Relaxed structures from a DFT study of these cases:
- tricarbonyl(trimethylenemethane)ruthenium adsorbed on a full inhibitor layer of (dimethylamino)trimethylsilane (bound by SiMe3(NMe2) + H* → SiC3H9* + C2H7N; 3.0 per nm²) on hydroxylated monoclinic ZrO2(-111), with 4.5 bridging OH per nm²
- the reaction Ru(tmm)(CO)3 → Ru(tmm)(CO)2* + CO (Ru(tmm)(CO)3 = tricarbonyl(trimethylenemethane)ruthenium) at a full inhibitor layer of (dimethylamino)trimethylsilane (bound by SiMe3(NMe2) + H* → SiC3H9* + C2H7N; 3.0 per nm²) on hydroxylated monoclinic ZrO2(-111), with 4.5 bridging OH per nm²
- the reaction O-H* + Ru(tmm)(CO)3 → O-Ru(CO)3(tmm·H)* (Ru(tmm)(CO)3 = tricarbonyl(trimethylenemethane)ruthenium) at a full inhibitor layer of (dimethylamino)trimethylsilane (bound by SiMe3(NMe2) + H* → SiC3H9* + C2H7N; 3.0 per nm²) on hydroxylated monoclinic ZrO2(-111), with 4.5 bridging OH per nm²
- tricarbonyl(trimethylenemethane)ruthenium adsorbed on a full inhibitor layer of (dimethylamino)trimethylsilane (bound by SiMe3(NMe2) + H* → SiC3H9* + C2H7N; 3.0 per nm²), less one molecule per cell, on hydroxylated monoclinic ZrO2(-111), with 4.5 bridging OH per nm²
- the reaction O-H* + Ru(tmm)(CO)3 → O-Ru(CO)3(tmm·H)* (Ru(tmm)(CO)3 = tricarbonyl(trimethylenemethane)ruthenium) at a full inhibitor layer of (dimethylamino)trimethylsilane (bound by SiMe3(NMe2) + H* → SiC3H9* + C2H7N; 3.0 per nm²), less one molecule per cell, on hydroxylated monoclinic ZrO2(-111), with 4.5 bridging OH per nm²
- the reaction Ru(tmm)(CO)3 → Ru(tmm)(CO)2* + CO (Ru(tmm)(CO)3 = tricarbonyl(trimethylenemethane)ruthenium) at a full inhibitor layer of (dimethylamino)trimethylsilane (bound by SiMe3(NMe2) + H* → SiC3H9* + C2H7N; 3.0 per nm²), less one molecule per cell, on hydroxylated monoclinic ZrO2(-111), with 4.5 bridging OH per nm²

They can include metastable forms and reference structures, such as a clean host or a free molecule. Learned potentials proposed many of the starting structures, and made any amorphous part.

A slab (C19H50O81RuSi4Zr36), relaxed in r2SCAN+rVV10 with the first 45 atoms held:
191
Lattice="11.9703 0 0 -4.9808 11.1149 0 0 0 32.5" pbc="T T F"
H 0.136 2.003 6.001
H 6.455 5.707 6.001
H 0.808 9.414 6
H 7.439 2.711 6.131
H 1.79 6.416 6.131
H -3.862 10.115 6.135
O -0.314 2.757 6.399
O 6.005 6.461 6.4
O 0.357 10.167 6.4
O 7.946 3.331 6.665
O 2.297 7.037 6.664
O -3.355 10.739 6.665
O 10.665 0.424 7.316
O 5.014 4.129 7.315
O -0.636 7.834 7.316
O 4.149 0.677 7.63
O 8.146 0.699 7.563
Zr 9.684 2.355 7.648
O -1.501 4.382 7.631
O 2.496 4.404 7.561
Zr 4.033 6.059 7.648
O -3.155 8.109 7.562
O 4.819 8.087 7.63
Zr -1.617 9.764 7.648
Zr 3.741 2.632 8.046
Zr -1.91 6.337 8.046
Zr 4.411 10.042 8.046
Zr 6.226 0.108 8.101
Zr 0.575 3.813 8.1
Zr 6.894 7.518 8.101
O 1.751 2.014 8.175
O 8.07 5.719 8.178
O 2.42 9.424 8.178
Zr 0.501 0.4 8.405
Zr 6.821 4.106 8.405
Zr 1.17 7.811 8.405
O 5.89 2.14 8.743
O 0.24 5.845 8.743
O 6.559 9.55 8.743
O -0.659 2.231 9.026
O 5.661 5.936 9.027
O 0.01 9.641 9.027
O 8.57 3.07 9.241
O 2.919 6.775 9.241
O -2.731 10.48 9.241
O 3.792 3.032 9.986
O -1.86 6.715 9.992
O 4.478 10.438 9.984
O 6.681 0.18 10.306
O 1.026 3.891 10.304
O 7.354 7.599 10.316
O 0.25 0.314 10.544
O 6.569 4.029 10.536
O 0.91 7.727 10.541
Zr 5.552 2.039 10.85
Zr -0.098 5.734 10.857
Zr 6.224 9.439 10.857
O 4.251 0.475 11.028
O -1.407 4.165 11.048
O 4.911 7.874 11.018
Zr -0.254 2.323 11.144
Zr 6.048 6.039 11.132
Zr 0.395 9.74 11.152
Zr 8.619 3.538 11.272
Zr 2.96 7.251 11.272
Zr -2.677 10.973 11.258
O 4.103 5.456 11.437
O -1.564 9.143 11.41
O 9.764 1.722 11.452
Zr 8.426 0.157 11.571
Zr 2.766 3.882 11.598
Zr -2.868 7.568 11.596
O 1.819 1.883 11.891
O 8.104 5.56 11.907
O 2.458 9.278 11.89
O 7.302 1.985 12.064
O 1.643 5.697 12.076
O -3.994 9.399 12.105
O 4.567 2.994 12.429
O -1.114 6.626 12.461
O 5.174 10.26 12.451
O -0.14 2.884 13.131
O 6.161 6.607 13.154
O 0.431 10.19 13.165
O -2.284 11.081 13.399
O 8.932 3.625 13.466
O 3.295 7.343 13.468
O 8.131 0.059 13.687
O 2.477 3.789 13.725
O -3.185 7.479 13.72
O 0.189 0.235 14.001
Zr 2.19 9.188 14.034
Zr 1.568 1.744 14.074
Zr 7.864 5.471 14.058
O 0.9 7.63 14.313
Zr -3.56 9.538 14.307
Zr 7.704 2.013 14.376
Zr 4.583 3.327 14.384
Zr 2.082 5.801 14.422
Zr -1.093 7.011 14.423
Zr 5.248 10.742 14.389
O 5.703 1.474 14.472
O 6.617 3.87 14.458
Zr -1.226 3.589 14.617
O 0.1 5.205 14.664
Zr 5.092 7.307 14.667
Zr -0.623 11.007 14.71
O 6.505 8.989 14.828
O 9.842 1.655 14.882
O 4.189 5.381 14.889
O -1.515 9.002 14.923
O 3.357 1.825 15.146
O -2.358 5.41 15.137
O 4 9.13 15.09
O 0.428 2.624 15.699
O 6.747 6.286 15.729
O 1.155 10.152 15.694
O -3.07 10.847 15.914
H 1.66 10.883 16.099
H 0.951 3.14 16.321
O 7.618 1.544 16.373
O 2.115 6.192 16.406
H -0.622 7.854 16.808
H 10.703 0.21 16.969
H -0.999 6.093 16.986
H 6.109 3.372 17.063
H 4.521 4.227 17.074
H 9.248 3.879 17.176
H 4.16 7.064 17.231
H 4.323 10.224 17.198
H -1.268 2.843 17.288
Si 6.36 5.875 17.29
C -0.494 6.955 17.429
H 4.51 0.734 17.517
C 5.536 4.203 17.486
Si -2.807 10.9 17.529
C 9.808 0.004 17.573
Si 8.656 1.492 17.635
H 5.488 8.194 17.615
H -0.414 10.069 17.562
C 9.715 3.047 17.715
H 2.131 8.983 17.695
H 8.777 6.069 17.845
Si 1.326 6.647 17.76
C 5.113 7.178 17.766
H -3.153 8.478 17.784
C -0.967 10.947 17.903
H 1.991 2.2 18.017
H 0.391 1.443 18.104
H 7.342 9.36 18.181
C 1.447 1.306 18.336
C -3.54 9.366 18.29
C 7.855 5.923 18.41
H -1.02 7.177 18.363
C 1.971 8.247 18.487
H 5.434 4.005 18.559
H 5.198 10.878 18.575
H 9.879 3.4 18.737
H 0.949 4.364 18.705
H 4.853 7.088 18.823
H 7.953 4.994 18.974
C 1.483 5.267 19.017
H -0.845 10.991 18.991
H 6.973 0.48 19.143
H 2.537 5.008 19.149
H 7.776 6.742 19.127
H 2.895 8.136 19.052
C 7.635 1.351 19.195
H 1.214 8.656 19.165
H 7.015 2.241 19.319
H 1.554 1.233 19.423
H -3.307 9.271 19.354
H 3.443 3.043 19.769
H 4.961 2.019 19.931
H 1.088 5.566 19.993
H 8.26 1.253 20.086
C 4.148 2.541 20.418
O 3.994 6.538 21.172
O 7.77 3.989 21.548
C 4.3 5.499 21.546
C 3.692 2.067 21.687
H 1.996 3.415 21.706
C 6.652 3.912 21.783
H 5.545 1.016 22.089
Ru 4.787 3.767 22.188
C 2.721 2.9 22.325
C 4.717 1.55 22.539
H 2.411 2.665 23.336
H 4.465 1.276 23.556
C 4.936 4.273 24.026
O 4.998 4.535 25.137

A slab (C19H50O81RuSi4Zr36), relaxed in r2SCAN+rVV10 with the first 45 atoms held:
191
Lattice="11.9703 0 0 -4.9808 11.1149 0 0 0 32.5" pbc="T T F"
H 0.136 2.003 6.001
H 6.455 5.707 6.001
H 0.808 9.414 6
H 7.439 2.711 6.131
H 1.79 6.416 6.131
H -3.862 10.115 6.135
O -0.314 2.757 6.399
O 6.005 6.461 6.4
O 0.357 10.167 6.4
O 7.946 3.331 6.665
O 2.297 7.037 6.664
O -3.355 10.739 6.665
O 10.665 0.424 7.316
O 5.014 4.129 7.315
O -0.636 7.834 7.316
O 4.149 0.677 7.63
O 8.146 0.699 7.563
Zr 9.684 2.355 7.648
O -1.501 4.382 7.631
O 2.496 4.404 7.561
Zr 4.033 6.059 7.648
O -3.155 8.109 7.562
O 4.819 8.087 7.63
Zr -1.617 9.764 7.648
Zr 3.741 2.632 8.046
Zr -1.91 6.337 8.046
Zr 4.411 10.042 8.046
Zr 6.226 0.108 8.101
Zr 0.575 3.813 8.1
Zr 6.894 7.518 8.101
O 1.751 2.014 8.175
O 8.07 5.719 8.178
O 2.42 9.424 8.178
Zr 0.501 0.4 8.405
Zr 6.821 4.106 8.405
Zr 1.17 7.811 8.405
O 5.89 2.14 8.743
O 0.24 5.845 8.743
O 6.559 9.55 8.743
O -0.659 2.231 9.026
O 5.661 5.936 9.027
O 0.01 9.641 9.027
O 8.57 3.07 9.241
O 2.919 6.775 9.241
O -2.731 10.48 9.241
O 3.792 3.033 9.986
O -1.86 6.714 9.992
O 4.478 10.438 9.984
O 6.681 0.18 10.306
O 1.026 3.891 10.305
O 7.354 7.598 10.316
O 0.25 0.315 10.544
O 6.57 4.029 10.536
O 0.91 7.727 10.542
Zr 5.551 2.04 10.85
Zr -0.097 5.734 10.857
Zr 6.223 9.439 10.857
O 4.251 0.476 11.026
O -1.407 4.165 11.048
O 4.911 7.874 11.017
Zr -0.254 2.323 11.145
Zr 6.048 6.039 11.131
Zr 0.395 9.74 11.153
Zr 8.62 3.539 11.273
Zr 2.959 7.251 11.273
Zr -2.677 10.975 11.257
O 4.103 5.456 11.438
O -1.564 9.142 11.409
O 9.765 1.722 11.452
Zr 8.426 0.157 11.57
Zr 2.766 3.882 11.6
Zr -2.867 7.568 11.595
O 1.819 1.883 11.891
O 8.103 5.56 11.909
O 2.459 9.279 11.889
O 7.302 1.986 12.063
O 1.643 5.698 12.076
O -3.993 9.399 12.103
O 4.567 2.996 12.43
O -1.114 6.625 12.461
O 5.174 10.259 12.451
O -0.139 2.885 13.133
O 6.161 6.609 13.155
O 0.43 10.19 13.164
O -2.282 11.082 13.394
O 8.933 3.626 13.468
O 3.294 7.344 13.468
O 8.131 0.059 13.686
O 2.478 3.789 13.727
O -3.185 7.479 13.72
O 0.189 0.234 13.996
Zr 2.19 9.19 14.033
Zr 1.569 1.743 14.077
Zr 7.864 5.472 14.06
O 0.899 7.632 14.311
Zr -3.56 9.538 14.303
Zr 7.704 2.013 14.376
Zr 4.583 3.329 14.385
Zr 2.081 5.803 14.424
Zr -1.093 7.011 14.423
Zr 5.249 10.742 14.388
O 5.703 1.476 14.47
O 6.619 3.872 14.457
Zr -1.225 3.589 14.62
O 0.1 5.207 14.668
Zr 5.091 7.308 14.666
Zr -0.626 11.008 14.711
O 6.507 8.991 14.829
O 9.842 1.654 14.881
O 4.188 5.383 14.889
O -1.515 9.001 14.924
O 3.36 1.827 15.146
O -2.359 5.411 15.139
O 4.001 9.13 15.092
O 0.426 2.619 15.699
O 6.739 6.291 15.737
O 1.158 10.16 15.688
O -3.058 10.86 15.897
H 1.664 10.896 16.087
H 0.942 3.116 16.34
O 7.616 1.534 16.372
O 2.118 6.212 16.406
H -0.655 7.823 16.818
H 10.69 0.211 16.983
H 6.125 3.347 17.014
H 4.536 4.2 17.049
H -0.979 6.056 17.013
H 9.246 3.869 17.17
H 4.32 10.217 17.224
H 10.691 2.82 17.281
Si 6.364 5.85 17.292
H 4.157 7.024 17.267
C -0.495 6.935 17.447
C 5.553 4.168 17.456
H -0.422 10.027 17.519
Si -2.802 10.894 17.514
C 9.799 0.004 17.592
H 4.532 0.691 17.551
Si 8.643 1.488 17.645
H 2.032 9.051 17.649
C 9.709 3.038 17.713
H 5.465 8.146 17.732
H 8.787 5.988 17.828
Si 1.337 6.682 17.76
C 5.101 7.119 17.82
H -3.178 8.478 17.757
C -0.962 10.898 17.895
H 2.042 2.197 17.982
H 0.431 1.465 18.133
H 7.317 9.376 18.118
C 1.493 1.314 18.325
C -3.569 9.369 18.256
C 7.864 5.906 18.404
H -1.019 7.152 18.383
C 1.954 8.309 18.448
H 5.452 3.941 18.522
H 5.194 10.89 18.595
H 9.886 3.396 18.731
H 1.134 4.39 18.753
H 4.832 6.961 18.869
H 7.931 5.006 19.018
H 2.917 8.24 18.951
H -0.846 10.882 18.984
C 1.56 5.351 19.057
H 7.817 6.767 19.072
H 6.986 0.458 19.168
C 7.619 1.35 19.205
H 2.63 5.204 19.232
H 1.224 8.685 19.173
H 6.967 2.218 19.327
H -3.361 9.271 19.324
H 1.64 1.246 19.406
H 3.423 3.3 19.813
H 4.559 1.859 19.878
H 1.098 5.629 20.009
H 8.253 1.279 20.093
C 4.069 2.667 20.406
O 0.267 2.77 21.598
C 4.698 3.21 21.571
H 3.277 4.842 21.73
O -1.935 10.199 21.676
H 5.901 1.436 21.891
C 1.335 2.482 21.893
C 3.06 0.195 21.958
Ru 3.146 2.062 22.347
C 3.916 4.169 22.288
C 5.384 2.252 22.381
H 4.279 4.531 23.241
H 5.781 2.566 23.338
C 2.885 1.936 24.24
O 2.769 1.884 25.377

A slab (C12H44O78Si4Zr36), relaxed in r2SCAN+rVV10 with the first 45 atoms held:
174
Lattice="11.9703 0 0 -4.9808 11.1149 0 0 0 27.5" pbc="T T F"
H 0.136 2.003 6.001
H 6.455 5.707 6.001
H 0.808 9.414 6
H 7.439 2.711 6.131
H 1.79 6.416 6.131
H -3.862 10.115 6.135
O -0.314 2.757 6.399
O 6.005 6.461 6.4
O 0.357 10.167 6.4
O 7.946 3.331 6.665
O 2.297 7.037 6.664
O -3.355 10.739 6.665
O 10.665 0.424 7.316
O 5.014 4.129 7.315
O -0.636 7.834 7.316
O 4.149 0.677 7.63
O 8.146 0.699 7.563
Zr 9.684 2.355 7.648
O -1.501 4.382 7.631
O 2.496 4.404 7.561
Zr 4.033 6.059 7.648
O -3.155 8.109 7.562
O 4.819 8.087 7.63
Zr -1.617 9.764 7.647
Zr 3.741 2.632 8.046
Zr -1.91 6.337 8.046
Zr 4.411 10.042 8.046
Zr 6.226 0.108 8.101
Zr 0.575 3.813 8.1
Zr 6.894 7.518 8.101
O 1.751 2.014 8.175
O 8.07 5.719 8.178
O 2.42 9.424 8.178
Zr 0.501 0.4 8.405
Zr 6.821 4.106 8.405
Zr 1.17 7.811 8.405
O 5.89 2.14 8.743
O 0.24 5.845 8.743
O 6.559 9.55 8.743
O -0.659 2.231 9.026
O 5.661 5.936 9.027
O 0.01 9.641 9.027
O 8.57 3.07 9.241
O 2.919 6.775 9.241
O -2.731 10.48 9.241
O 3.793 3.032 9.986
O -1.861 6.714 9.992
O 4.478 10.438 9.985
O 6.681 0.18 10.306
O 1.025 3.891 10.304
O 7.354 7.599 10.316
O 0.25 0.314 10.545
O 6.57 4.029 10.536
O 0.91 7.727 10.541
Zr 5.552 2.039 10.85
Zr -0.098 5.734 10.857
Zr 6.224 9.439 10.858
O 4.251 0.475 11.028
O -1.407 4.165 11.048
O 4.911 7.874 11.017
Zr -0.254 2.322 11.143
Zr 6.049 6.039 11.131
Zr 0.395 9.74 11.153
Zr 8.619 3.538 11.273
Zr 2.959 7.251 11.272
Zr -2.677 10.973 11.258
O 4.104 5.456 11.437
O -1.564 9.142 11.409
O 9.764 1.722 11.451
Zr 8.426 0.157 11.57
Zr 2.767 3.882 11.597
Zr -2.868 7.568 11.597
O 1.819 1.882 11.89
O 8.104 5.56 11.908
O 2.459 9.278 11.889
O 7.302 1.985 12.065
O 1.643 5.698 12.074
O -3.994 9.399 12.107
O 4.568 2.995 12.429
O -1.114 6.625 12.461
O 5.176 10.26 12.452
O -0.141 2.882 13.131
O 6.162 6.607 13.154
O 0.431 10.189 13.166
O -2.284 11.082 13.399
O 8.931 3.626 13.467
O 3.294 7.343 13.467
O 8.131 0.057 13.686
O 2.477 3.789 13.723
O -3.185 7.479 13.722
O 0.191 0.233 14.007
Zr 2.19 9.188 14.033
Zr 1.568 1.745 14.072
Zr 7.863 5.47 14.059
O 0.9 7.629 14.312
Zr -3.559 9.539 14.31
Zr 7.703 2.011 14.375
Zr 4.582 3.327 14.383
Zr 2.081 5.8 14.421
Zr -1.093 7.011 14.423
Zr 5.249 10.741 14.39
O 5.702 1.473 14.472
O 6.617 3.87 14.46
Zr -1.226 3.588 14.618
O 0.099 5.205 14.662
Zr 5.091 7.307 14.664
Zr -0.625 11.007 14.713
O 6.506 8.987 14.829
O 9.841 1.654 14.879
O 4.189 5.381 14.885
O -1.514 9.002 14.92
O 3.356 1.826 15.143
O -2.36 5.409 15.138
O 4 9.128 15.092
O 0.425 2.62 15.698
O 6.739 6.284 15.735
O 1.157 10.148 15.692
O -3.059 10.847 15.919
H 1.662 10.879 16.099
H 0.946 3.12 16.335
O 7.615 1.534 16.371
O 2.118 6.189 16.406
H -0.606 7.872 16.793
H 10.712 0.238 16.977
H 6.107 3.361 17.048
H 4.525 4.225 17.045
H -1.006 6.113 16.964
H 9.234 3.875 17.162
H 4.348 10.229 17.196
H 10.685 2.836 17.28
Si 6.359 5.863 17.293
H 4.165 7.071 17.258
H 4.561 0.742 17.426
C -0.494 6.97 17.411
C 5.532 4.189 17.475
Si -2.768 10.933 17.527
C 9.818 0.016 17.577
Si 8.646 1.488 17.64
H -0.375 10.085 17.594
C 9.7 3.048 17.709
H 5.498 8.176 17.691
H 2.138 8.967 17.709
H 8.782 6.023 17.822
Si 1.319 6.635 17.757
C 5.115 7.158 17.803
H -3.114 8.517 17.833
C -0.921 10.988 17.875
H 2.073 2.242 17.983
H 0.462 1.511 18.123
H 7.386 9.41 18.225
C 1.523 1.361 18.326
H -1.025 7.194 18.341
C -3.496 9.415 18.327
C 7.863 5.924 18.402
H 5.407 3.97 18.541
C 1.968 8.229 18.497
H 5.207 10.891 18.579
H 9.872 3.411 18.726
H 0.89 4.357 18.664
H 4.849 7.027 18.855
H 7.944 5.02 19.007
C 1.432 5.245 19.004
H -0.787 11.114 18.955
H 7.808 6.779 19.078
H 2.89 8.114 19.066
H 7.039 0.4 19.169
C 7.627 1.322 19.198
H 2.471 4.952 19.174
H 1.21 8.64 19.171
H 6.928 2.154 19.309
H 1.657 1.303 19.41
H -3.256 9.339 19.391
H 1.005 5.536 19.968
H 8.257 1.288 20.091

A slab (C16H42O81RuSi3Zr36), relaxed in r2SCAN+rVV10 with the first 45 atoms held:
179
Lattice="11.9703 0 0 -4.9808 11.1149 0 0 0 32.5" pbc="T T F"
H 0.136 2.003 6.001
H 6.455 5.707 6.001
H 0.808 9.414 6
H 7.439 2.711 6.131
H 1.79 6.416 6.131
H -3.862 10.115 6.135
O -0.314 2.757 6.399
O 6.005 6.461 6.4
O 0.357 10.167 6.4
O 7.946 3.331 6.665
O 2.297 7.037 6.664
O -3.355 10.739 6.665
O 10.665 0.424 7.316
O 5.014 4.129 7.315
O -0.636 7.834 7.316
O 4.149 0.677 7.63
O 8.146 0.699 7.563
Zr 9.684 2.355 7.648
O -1.501 4.382 7.631
O 2.496 4.404 7.561
Zr 4.033 6.059 7.648
O -3.155 8.109 7.562
O 4.819 8.087 7.63
Zr -1.617 9.764 7.648
Zr 3.741 2.632 8.046
Zr -1.91 6.337 8.046
Zr 4.411 10.042 8.046
Zr 6.226 0.108 8.101
Zr 0.575 3.813 8.1
Zr 6.894 7.518 8.101
O 1.751 2.014 8.175
O 8.07 5.719 8.178
O 2.42 9.424 8.178
Zr 0.501 0.4 8.405
Zr 6.821 4.106 8.405
Zr 1.17 7.811 8.405
O 5.89 2.14 8.743
O 0.24 5.845 8.743
O 6.559 9.55 8.743
O -0.659 2.231 9.026
O 5.661 5.936 9.027
O 0.01 9.641 9.027
O 8.57 3.07 9.241
O 2.919 6.775 9.241
O -2.731 10.48 9.241
O 3.795 3.028 9.983
O -1.863 6.711 9.99
O 4.474 10.423 9.995
O 6.683 0.177 10.313
O 1.023 3.894 10.296
O 7.355 7.6 10.322
O 0.249 0.311 10.544
O 6.566 4.022 10.536
O 0.912 7.73 10.546
Zr 5.555 2.033 10.852
Zr -0.097 5.734 10.85
Zr 6.224 9.442 10.862
O 4.249 0.473 11.035
O -1.408 4.161 11.05
O 4.917 7.881 11.044
Zr -0.264 2.328 11.123
Zr 6.053 6.036 11.132
Zr 0.395 9.744 11.18
Zr 8.615 3.528 11.276
Zr 2.958 7.255 11.275
Zr -2.672 10.961 11.254
O 9.756 1.72 11.43
O 4.103 5.458 11.419
O -1.569 9.135 11.405
Zr 8.427 0.156 11.588
Zr 2.775 3.895 11.578
Zr -2.868 7.558 11.601
O 1.808 1.887 11.862
O 8.103 5.545 11.903
O 2.469 9.276 11.902
O 7.294 1.975 12.073
O 1.645 5.698 12.063
O -3.995 9.402 12.122
O 4.566 2.997 12.428
O -1.121 6.599 12.45
O 5.23 10.317 12.476
O -0.171 2.831 13.133
O 6.141 6.551 13.158
O 0.426 10.183 13.185
O -2.312 11.093 13.399
O 8.916 3.595 13.473
O 3.303 7.327 13.472
O 8.129 0.048 13.7
O 2.473 3.796 13.698
O -3.205 7.432 13.715
Zr 1.56 1.779 14.002
Zr 2.163 9.18 14.043
Zr 7.86 5.441 14.056
O 0.251 0.22 14.28
O 0.9 7.594 14.276
Zr -3.533 9.505 14.313
Zr 7.672 1.986 14.408
Zr 4.568 3.306 14.387
Zr 2.088 5.794 14.421
Zr -1.089 6.965 14.409
Zr 5.25 10.716 14.429
O 5.661 1.455 14.498
O 6.603 3.845 14.496
Zr -1.242 3.55 14.639
O 0.114 5.16 14.674
Zr 5.091 7.287 14.671
O -1.484 8.949 14.768
O 6.501 8.948 14.803
Zr -0.682 10.989 14.795
O 9.835 1.644 14.916
O 4.189 5.347 14.923
O 3.282 1.828 15.142
O -2.358 5.367 15.145
O 3.996 9.122 15.096
O 0.45 2.612 15.737
O 6.773 6.308 15.707
O 1.113 10.084 15.717
O -2.707 10.559 16.027
H 0.987 3.258 16.21
H 1.609 10.798 16.158
H 1.81 0.218 16.368
O 7.607 1.496 16.391
O 2.136 6.243 16.394
H -0.479 8.058 16.699
H -1.04 6.337 16.893
H 10.741 0.316 17.007
H 4.409 10.248 17.136
H 9.149 3.84 17.2
O 4.632 0.663 17.332
H 6.5 3.584 17.287
Si 6.545 6.096 17.329
C -0.461 7.16 17.329
H 4.262 7.16 17.293
H 4.877 4.303 17.382
H 10.629 2.883 17.475
C 9.847 0.026 17.576
H 5.545 8.367 17.585
Si 8.616 1.446 17.676
C 5.911 4.388 17.736
Si 1.301 6.667 17.728
C 9.599 3.049 17.809
C 5.229 7.339 17.782
H 2.328 8.909 17.865
H 8.92 5.83 18.029
H 8.438 7.522 17.965
H 0.947 1.328 18.062
C 8.105 6.52 18.248
H -0.998 7.437 18.241
C 4.033 0.69 18.312
H -3.443 10.025 18.319
H 0.663 4.379 18.395
C 2.032 8.154 18.6
H 5.22 10.852 18.57
H 9.652 3.437 18.83
H 5.897 4.234 18.819
C 1.245 5.18 18.863
H 5.017 7.27 18.853
C 1.069 1.419 19.135
H 2.249 4.795 19.061
H 7.078 0.203 19.16
C 7.582 1.173 19.212
H 2.896 7.925 19.223
H 1.268 8.6 19.243
H 6.814 1.943 19.319
H 7.935 6.511 19.328
C -3.388 10.187 19.389
H 0.76 2.365 19.562
H 0.774 5.408 19.823
Ru 3.044 0.7 19.93
C 1.01 0.248 19.954
H -3.298 9.303 20.008
H 8.196 1.177 20.116
C 3.685 2.391 20.56
O 4.047 3.41 20.936
C -0.706 10.718 20.902
C 1.306 0.47 21.335
O 0.001 10.036 21.489
H 0.99 1.399 21.794
H -3.591 10.731 21.995

A slab (C16H42O81RuSi3Zr36), relaxed in r2SCAN+rVV10 with the first 45 atoms held:
179
Lattice="11.9703 0 0 -4.9808 11.1149 0 0 0 32.5" pbc="T T F"
H 0.136 2.003 6.001
H 6.455 5.707 6.001
H 0.808 9.414 6
H 7.439 2.711 6.131
H 1.79 6.416 6.131
H -3.862 10.115 6.135
O -0.314 2.757 6.399
O 6.005 6.461 6.4
O 0.357 10.167 6.4
O 7.946 3.331 6.665
O 2.297 7.037 6.664
O -3.355 10.739 6.665
O 10.665 0.424 7.316
O 5.014 4.129 7.315
O -0.636 7.834 7.316
O 4.149 0.677 7.63
O 8.146 0.699 7.563
Zr 9.684 2.355 7.648
O -1.501 4.382 7.631
O 2.496 4.404 7.561
Zr 4.033 6.059 7.648
O -3.155 8.109 7.562
O 4.819 8.087 7.63
Zr -1.617 9.764 7.648
Zr 3.741 2.632 8.046
Zr -1.91 6.337 8.046
Zr 4.411 10.042 8.046
Zr 6.226 0.108 8.101
Zr 0.575 3.813 8.1
Zr 6.894 7.518 8.101
O 1.751 2.014 8.175
O 8.07 5.719 8.178
O 2.42 9.424 8.178
Zr 0.501 0.4 8.405
Zr 6.821 4.106 8.405
Zr 1.17 7.811 8.405
O 5.89 2.14 8.743
O 0.24 5.845 8.743
O 6.559 9.55 8.743
O -0.659 2.231 9.026
O 5.661 5.936 9.027
O 0.01 9.641 9.027
O 8.57 3.07 9.241
O 2.919 6.775 9.241
O -2.731 10.48 9.241
O 3.795 3.027 9.983
O -1.864 6.711 9.99
O 4.474 10.422 9.995
O 6.683 0.177 10.314
O 1.023 3.893 10.296
O 7.355 7.601 10.322
O 0.249 0.311 10.544
O 6.566 4.022 10.535
O 0.912 7.73 10.545
Zr -0.097 5.734 10.849
Zr 5.555 2.032 10.852
Zr 6.225 9.442 10.863
O 4.249 0.473 11.038
O 4.917 7.881 11.044
Zr -0.263 2.327 11.124
O -1.408 4.162 11.051
Zr 6.052 6.035 11.131
Zr 0.395 9.743 11.18
Zr 8.615 3.529 11.275
Zr 2.958 7.255 11.275
Zr -2.673 10.961 11.256
O 9.756 1.72 11.428
O 4.102 5.457 11.418
O -1.569 9.135 11.403
Zr 8.427 0.155 11.588
Zr 2.775 3.893 11.578
Zr -2.87 7.561 11.601
O 1.809 1.884 11.866
O 8.104 5.547 11.902
O 2.467 9.275 11.904
O 7.295 1.975 12.073
O 1.645 5.698 12.064
O -3.995 9.403 12.125
O 4.568 2.999 12.426
O -1.119 6.605 12.448
O 5.23 10.317 12.476
O -0.171 2.827 13.133
O 6.141 6.551 13.157
O 0.423 10.177 13.187
O -2.312 11.089 13.404
O 8.914 3.597 13.471
O 3.3 7.326 13.472
O 8.127 0.045 13.699
O 2.474 3.794 13.697
O -3.205 7.435 13.715
Zr 1.56 1.777 14.009
Zr 2.161 9.18 14.045
Zr 7.859 5.442 14.054
O 0.252 0.215 14.283
O 0.903 7.593 14.292
Zr -3.531 9.505 14.326
Zr 7.672 1.986 14.399
Zr 4.569 3.306 14.384
Zr 2.088 5.79 14.419
Zr -1.088 6.964 14.407
Zr 5.25 10.715 14.43
O 5.661 1.455 14.491
O 6.603 3.846 14.497
Zr -1.242 3.551 14.638
O 0.113 5.159 14.662
Zr 5.089 7.287 14.669
O -1.48 8.944 14.777
O 6.5 8.946 14.804
Zr -0.683 10.988 14.798
O 9.831 1.644 14.902
O 4.191 5.347 14.922
O 3.284 1.829 15.146
O -2.358 5.37 15.138
O 3.994 9.12 15.096
O 0.446 2.611 15.728
O 6.773 6.311 15.708
O 1.113 10.096 15.722
O -2.69 10.556 16.039
H 1.613 10.82 16.145
H 0.978 3.233 16.238
H 1.814 0.187 16.422
O 7.61 1.491 16.384
O 2.136 6.22 16.397
H -0.551 7.965 16.773
H -1.009 6.211 16.892
H 10.792 0.371 16.977
H 4.457 10.295 17.077
H 9.077 3.888 17.174
O 4.699 0.763 17.343
H 6.528 3.592 17.287
Si 6.533 6.108 17.327
H 4.218 7.098 17.267
H 10.605 2.976 17.366
H 4.899 4.287 17.404
C -0.476 7.043 17.365
C 9.896 0.065 17.532
Si 8.65 1.473 17.645
H 5.452 8.351 17.582
C 9.585 3.106 17.746
C 5.936 4.388 17.744
Si 1.314 6.636 17.739
C 5.174 7.31 17.766
H 2.175 8.951 17.815
H 8.38 7.594 17.97
H 8.904 5.914 18.051
C 4.113 0.872 18.324
C 8.071 6.585 18.259
H -1.022 7.242 18.291
H 0.811 4.334 18.511
H 5.259 10.873 18.524
C 1.982 8.178 18.564
H 9.686 3.479 18.769
H 5.941 4.235 18.828
H 4.954 7.22 18.834
O 0.411 1.723 18.936
C 1.365 5.185 18.919
H 2.397 4.864 19.086
H 2.889 8.023 19.147
H 7.174 0.207 19.164
C 7.658 1.188 19.207
H 1.213 8.56 19.243
C 1.462 1.456 19.3
H 6.876 1.939 19.338
H 7.893 6.579 19.338
H -1.608 9.269 19.314
H 0.925 5.423 19.891
H -3.304 9.594 19.937
Ru 3.168 0.909 19.97
C -2.248 9.83 19.984
H 8.296 1.203 20.094
H 0.344 10.238 20.488
C 3.773 2.621 20.586
O 4.161 3.621 20.984
C -0.345 10.784 21.119
C -1.705 10.35 21.2
C 2.407 0.112 21.924
H -3.637 11.02 21.927
H 5.073 0.186 21.965
H 2.795 0.631 22.791
